Relaxed crystal structures

BeGaBS4 (I-4), relaxed in r2SCAN:
{"group": "I-4", "cell": {"a": 5.093, "c": 9.149}, "sites": [["Be", "2a", 0, 0, 0], ["Ga", "2b", 0, 0, 0.5], ["B", "2c", 0, 0.5, 0.25], ["S", "8g", 0.2123, 0.2597, 0.1368]]}

Be2GaBS5 (P1), relaxed in r2SCAN:
{"group": "P1", "cell": {"a": 7.871, "b": 7.555, "c": 6.085, "alpha": 49.59, "beta": 47.69, "gamma": 87.42}, "sites": [["Be", "1a", 0.2, 0.4, 0], ["B", "1a", 0.7959, 0.6129, 0.0055], ["Ga", "1a", 0.5754, 0.1874, 0.0603], ["Be", "1a", 0.3907, 0.7908, 0.0338], ["S", "1a", 0.7533, 0.2747, 0.4688], ["S", "1a", 0.9491, 0.6608, 0.541], ["S", "1a", 0.3855, 0.4725, 0.4655], ["S", "1a", 0.5168, 0.8074, 0.5897], ["S", "1a", 0.0897, 0.0178, 0.5816]]}

Be3Ga2B2S9 (P1), relaxed in r2SCAN:
{"group": "P1", "cell": {"a": 5.853, "b": 10.677, "c": 5.001, "alpha": 76.24, "beta": 64.72, "gamma": 70.61}, "sites": [["Be", "1a", 0.5556, 0.1111, 0.6667], ["B", "1a", 0.1139, 0.2209, 0.3261], ["Ga", "1a", 0.6698, 0.3305, -0.0073], ["Be", "1a", 0.7977, 0.5528, 0.3156], ["B", "1a", 0.3346, 0.6658, 0.0087], ["Be", "1a", 0.9082, 0.7674, 0.6738], ["Ga", "1a", 0.4453, 0.8921, 0.3136], ["S", "1a", 0.8585, 0.1629, 0.2707], ["S", "1a", 0.3576, 0.2694, 0.9362], ["S", "1a", 0.9702, 0.3778, 0.536], ["S", "1a", 0.503, 0.5194, 0.2261], ["S", "1a", 0.0845, 0.6154, 0.9318], ["S", "1a", 0.6127, 0.709, 0.6164], ["S", "1a", 0.1585, 0.8178, 0.2349], ["S", "1a", 0.7429, 0.9416, 0.8716], ["S", "1a", 0.2653, 0.075, 0.5676]]}

Be3Ga2B2S9 (P1), relaxed in r2SCAN:
{"group": "P1", "cell": {"a": 5.848, "b": 30.144, "c": 5.038, "alpha": 89.94, "beta": 64.48, "gamma": 84.54}, "sites": [["Be", "1a", 0.5926, 0.037, 0.7037], ["B", "1a", 0.1846, 0.0742, 0.4044], ["Ga", "1a", 0.7768, 0.1111, 0.1077], ["Be", "1a", 0.9699, 0.1853, 0.5119], ["B", "1a", 0.5639, 0.2226, 0.215], ["Ga", "1a", 0.1569, 0.2597, 0.9176], ["Be", "1a", 0.3488, 0.3338, 0.3217], ["B", "1a", 0.943, 0.3712, 0.0245], ["Ga", "1a", 0.5359, 0.4081, 0.7272], ["Be", "1a", 0.7277, 0.4824, 0.1313], ["B", "1a", 0.3219, 0.5197, 0.8341], ["Ga", "1a", 0.9148, 0.5566, 0.5368], ["Be", "1a", 0.1065, 0.6309, 0.9412], ["B", "1a", 0.701, 0.6682, 0.6435], ["Ga", "1a", 0.2934, 0.705, 0.3459], ["Be", "1a", 0.4912, 0.7791, 0.7475], ["B", "1a", 0.0693, 0.8165, 0.4682], ["Be", "1a", 0.6641, 0.8492, 0.1813], ["Be", "1a", 0.2375, 0.8866, 0.8873], ["Be", "1a", 0.8255, 0.9243, 0.5742], ["Ga", "1a", 0.4018, 0.9653, 0.2743], ["S", "1a", 0.9104, 0.0552, 0.3284], ["S", "1a", 0.4459, 0.0896, 0.0311], ["S", "1a", 0.0915, 0.1266, 0.6653], ["S", "1a", 0.6671, 0.1743, 0.405], ["S", "1a", 0.2892, 0.2038, 0.1394], ["S", "1a", 0.8274, 0.2375, 0.841], ["S", "1a", 0.471, 0.2753, 0.4749], ["S", "1a", 0.0461, 0.3229, 0.2146], ["S", "1a", 0.6684, 0.3523, 0.9488], ["S", "1a", 0.2063, 0.3861, 0.6505], ["S", "1a", 0.8498, 0.4238, 0.2845], ["S", "1a", 0.4251, 0.4713, 0.0242], ["S", "1a", 0.0473, 0.5008, 0.7584], ["S", "1a", 0.5851, 0.5346, 0.4602], ["S", "1a", 0.2287, 0.5723, 0.0941], ["S", "1a", 0.8041, 0.6199, 0.8337], ["S", "1a", 0.426, 0.6493, 0.5685], ["S", "1a", 0.9637, 0.6831, 0.2696], ["S", "1a", 0.6084, 0.7207, 0.9046], ["S", "1a", 0.1856, 0.7682, 0.6431], ["S", "1a", 0.801, 0.7993, 0.3811], ["S", "1a", 0.355, 0.8312, 0.0933], ["S", "1a", 0.9513, 0.8671, 0.7647], ["S", "1a", 0.531, 0.904, 0.486], ["S", "1a", 0.0939, 0.9406, 0.1766], ["S", "1a", 0.7222, 0.9796, 0.851], ["S", "1a", 0.2884, 0.0255, 0.5944]]}

Be3Ga2B2S9 (Cc), relaxed in r2SCAN:
{"group": "Cc", "cell": {"a": 31.846, "b": 5.882, "c": 9.024, "beta": 140.99}, "sites": [["B", "4a", 0.1944, 0.1828, 0.375], ["B", "4a", 0.4164, 0.1925, 0.3653], ["Ga", "4a", 0.5287, 0.1508, 0.3826], ["Be", "4a", 0.6399, 0.1804, 0.3743], ["Ga", "4a", 0.7488, 0.1774, 0.3734], ["Be", "4a", 0.8599, 0.1689, 0.3681], ["Be", "4a", 0.9683, 0.1673, 0.351], ["S", "4a", -0.0067, 0.1605, -0.0063], ["S", "4a", 0.1204, 0.1806, 0.0311], ["S", "4a", 0.2193, 0.1251, -0.0009], ["S", "4a", 0.3429, 0.1767, 0.0267], ["S", "4a", 0.4382, 0.1387, -0.0324], ["S", "4a", 0.5558, 0.2055, 0.01], ["S", "4a", 0.6653, 0.1663, -0.0277], ["S", "4a", 0.773, 0.1894, -0.0023], ["S", "4a", 0.892, 0.1666, -0.0186]]}
